Relaxed structures from a DFT study of Ni on Ga's site in Ga2O3 (C2/m); on the Ga site with 6 O at a mean 2.00 Å

They can include metastable forms, forms that only their symmetry keeps from distorting, and reference structures, such as a clean host or a free molecule. Many lattices were held, and may come from another functional. Learned potentials proposed many of the starting structures, and made any amorphous part.

A supercell with the defect (67 Ga, 1 Ni and 102 O atoms, net moment 3 μB), relaxed in HSE06:
170
Lattice="-3.3507 -4.5598 -11.2842 -1.3888 -12.1593 5.641 -10.8679 6.0797 -5.6454" pbc="T T T"
Ga -13.522 1.52 -15.267
O -13.069 -4.558 -13.491
O -13.066 -1.52 -13.492
O -13.067 1.518 -13.492
Ga -10.179 -3.04 -12.949
Ga -10.178 -0.002 -12.949
O -9.19 -4.56 -12.658
O -9.19 -1.521 -12.659
Ga -13.407 -6.079 -12.334
Ga -13.411 -3.038 -12.333
Ga -13.41 -0.002 -12.334
O -11.519 0 -11.65
O -11.519 -6.079 -11.649
O -5.389 -4.56 -11.648
O -11.52 -3.041 -11.65
O -13.569 -7.6 -10.924
O -7.442 -6.08 -10.924
O -13.571 -4.56 -10.923
O -7.442 -3.041 -10.922
O -13.571 -1.52 -10.925
Ga -11.68 -10.639 -10.241
Ga -11.682 -7.6 -10.244
Ga -5.554 -6.079 -10.239
Ga -11.681 -4.56 -10.241
Ga -5.553 -3.04 -10.239
Ga -11.682 -1.521 -10.242
Ga -11.682 1.517 -10.241
O -9.772 -7.6 -9.912
O -3.642 -6.08 -9.913
O -9.77 -4.563 -9.914
O -9.771 -1.523 -9.914
O -9.771 1.517 -9.915
Ga -8.78 -9.116 -9.623
Ga -8.781 -6.083 -9.623
Ga -8.782 -3.043 -9.623
Ga -8.782 -0.003 -9.624
O -12.022 -12.158 -9.083
O -12.017 -9.116 -9.079
O -5.897 -7.599 -9.083
O -12.017 -6.083 -9.079
O -5.894 -4.56 -9.081
O -12.023 -3.041 -9.083
O -5.893 -1.52 -9.08
O -12.024 -0.002 -9.083
O -12.019 3.04 -9.084
O -8.316 -6.081 -7.85
O -8.325 -12.158 -7.848
O -8.316 -9.118 -7.849
O -8.325 -3.042 -7.848
O -8.326 -0.002 -7.849
Ga -5.438 -13.679 -7.305
Ga -5.437 -10.639 -7.306
Ga -11.562 -9.125 -7.305
Ga -5.457 -7.599 -7.305
Ga -11.562 -6.074 -7.306
Ga -5.437 -4.559 -7.306
Ga -11.566 -3.039 -7.308
Ga -5.437 -1.52 -7.305
Ga -11.566 0 -7.308
Ga -11.565 3.04 -7.308
O -4.45 -12.159 -7.016
O -10.576 -10.642 -7.019
O -4.457 -9.114 -7.013
O -10.559 -7.599 -7.012
O -4.457 -6.084 -7.014
O -10.576 -4.558 -7.019
O -4.449 -3.039 -7.016
O -10.578 -1.52 -7.017
O -10.578 1.519 -7.017
O -10.577 4.56 -7.019
Ga -8.667 -13.678 -6.689
Ga -8.663 -10.635 -6.687
Ni -8.686 -7.601 -6.682
Ga -8.662 -4.566 -6.689
Ga -2.538 -3.04 -6.689
Ga -8.666 -1.522 -6.69
Ga -8.666 1.519 -6.691
O -6.778 -13.681 -6.006
O -6.774 -10.644 -6.005
O -12.903 -9.118 -6.01
O -6.793 -7.6 -5.995
O -12.902 -6.083 -6.01
O -6.774 -4.555 -6.006
O -6.777 -1.518 -6.006
O -6.778 1.521 -6.007
O -8.83 -12.164 -5.281
O -8.83 -9.144 -5.286
O -8.829 -6.056 -5.286
O -2.702 -4.559 -5.28
O -8.829 -3.036 -5.281
O -2.7 -1.52 -5.28
O -8.83 0.001 -5.281
O -8.831 3.04 -5.282
Ga -6.942 -12.159 -4.598
Ga -6.948 -9.119 -4.601
Ga -13.069 -7.6 -4.599
Ga -6.948 -6.08 -4.601
Ga -6.942 -3.039 -4.599
Ga -6.942 0 -4.598
Ga -6.942 3.04 -4.598
O -5.03 -15.2 -4.271
O -5.03 -12.16 -4.27
O -5.034 -9.119 -4.27
O -11.152 -7.6 -4.284
O -5.034 -6.081 -4.27
O -11.159 -4.559 -4.274
O -5.03 -3.039 -4.27
O -11.159 -1.519 -4.273
O -5.029 0.001 -4.271
O -11.16 1.52 -4.273
Ga -4.043 -13.68 -3.98
Ga -4.046 -10.638 -3.98
Ga -10.168 -9.123 -3.986
Ga -4.045 -7.599 -3.981
Ga -10.168 -6.078 -3.986
Ga -4.045 -4.561 -3.982
Ga -10.17 -3.039 -3.983
Ga -4.042 -1.519 -3.981
Ga -10.171 0.001 -3.983
Ga -10.172 3.04 -3.983
O -7.283 -10.64 -3.439
O -7.293 -7.599 -3.439
O -7.283 -4.559 -3.439
O -7.283 -1.519 -3.439
O -7.283 1.52 -3.44
O -3.585 -13.68 -2.206
O -3.585 -10.64 -2.206
O -9.716 -9.12 -2.209
O -3.586 -7.6 -2.206
O -9.716 -6.08 -2.209
O -3.587 -4.56 -2.207
O -9.714 -3.039 -2.207
O -3.586 -1.519 -2.206
O -3.586 1.521 -2.205
Ga -6.826 -10.639 -1.665
Ga -6.828 -7.6 -1.667
Ga -6.826 -4.56 -1.665
Ga -6.826 -1.52 -1.664
O -5.838 -12.159 -1.374
O -5.839 -9.119 -1.374
O -5.839 -6.08 -1.374
O -11.967 -4.559 -1.376
O -5.839 -3.04 -1.372
Ga -10.055 -7.6 -1.051
Ga -10.055 -4.56 -1.05
Ga -3.926 -12.16 -1.048
Ga -3.927 -9.119 -1.047
Ga -3.927 -6.08 -1.048
Ga -3.927 -3.04 -1.048
Ga -3.927 0 -1.047
O -2.039 -9.12 -0.364
O -8.167 -7.599 -0.366
O -2.039 -6.08 -0.364
O -8.167 -4.56 -0.365
O -2.038 -3.04 -0.364
O -4.088 -10.641 0.362
O -4.091 -7.6 0.362
O -10.218 -6.078 0.36
O -4.091 -4.559 0.36
Ga -2.202 -10.638 1.046
Ga -2.203 -7.599 1.045
Ga -2.203 -4.56 1.045
O -6.418 -9.118 1.37
O -6.418 -6.077 1.371
Ga -5.431 -10.639 1.661
Ga -5.431 -7.598 1.662
O -2.54 -12.16 2.203
O -2.544 -9.119 2.204
O -2.544 -6.079 2.203
Ga -2.087 -12.159 3.979
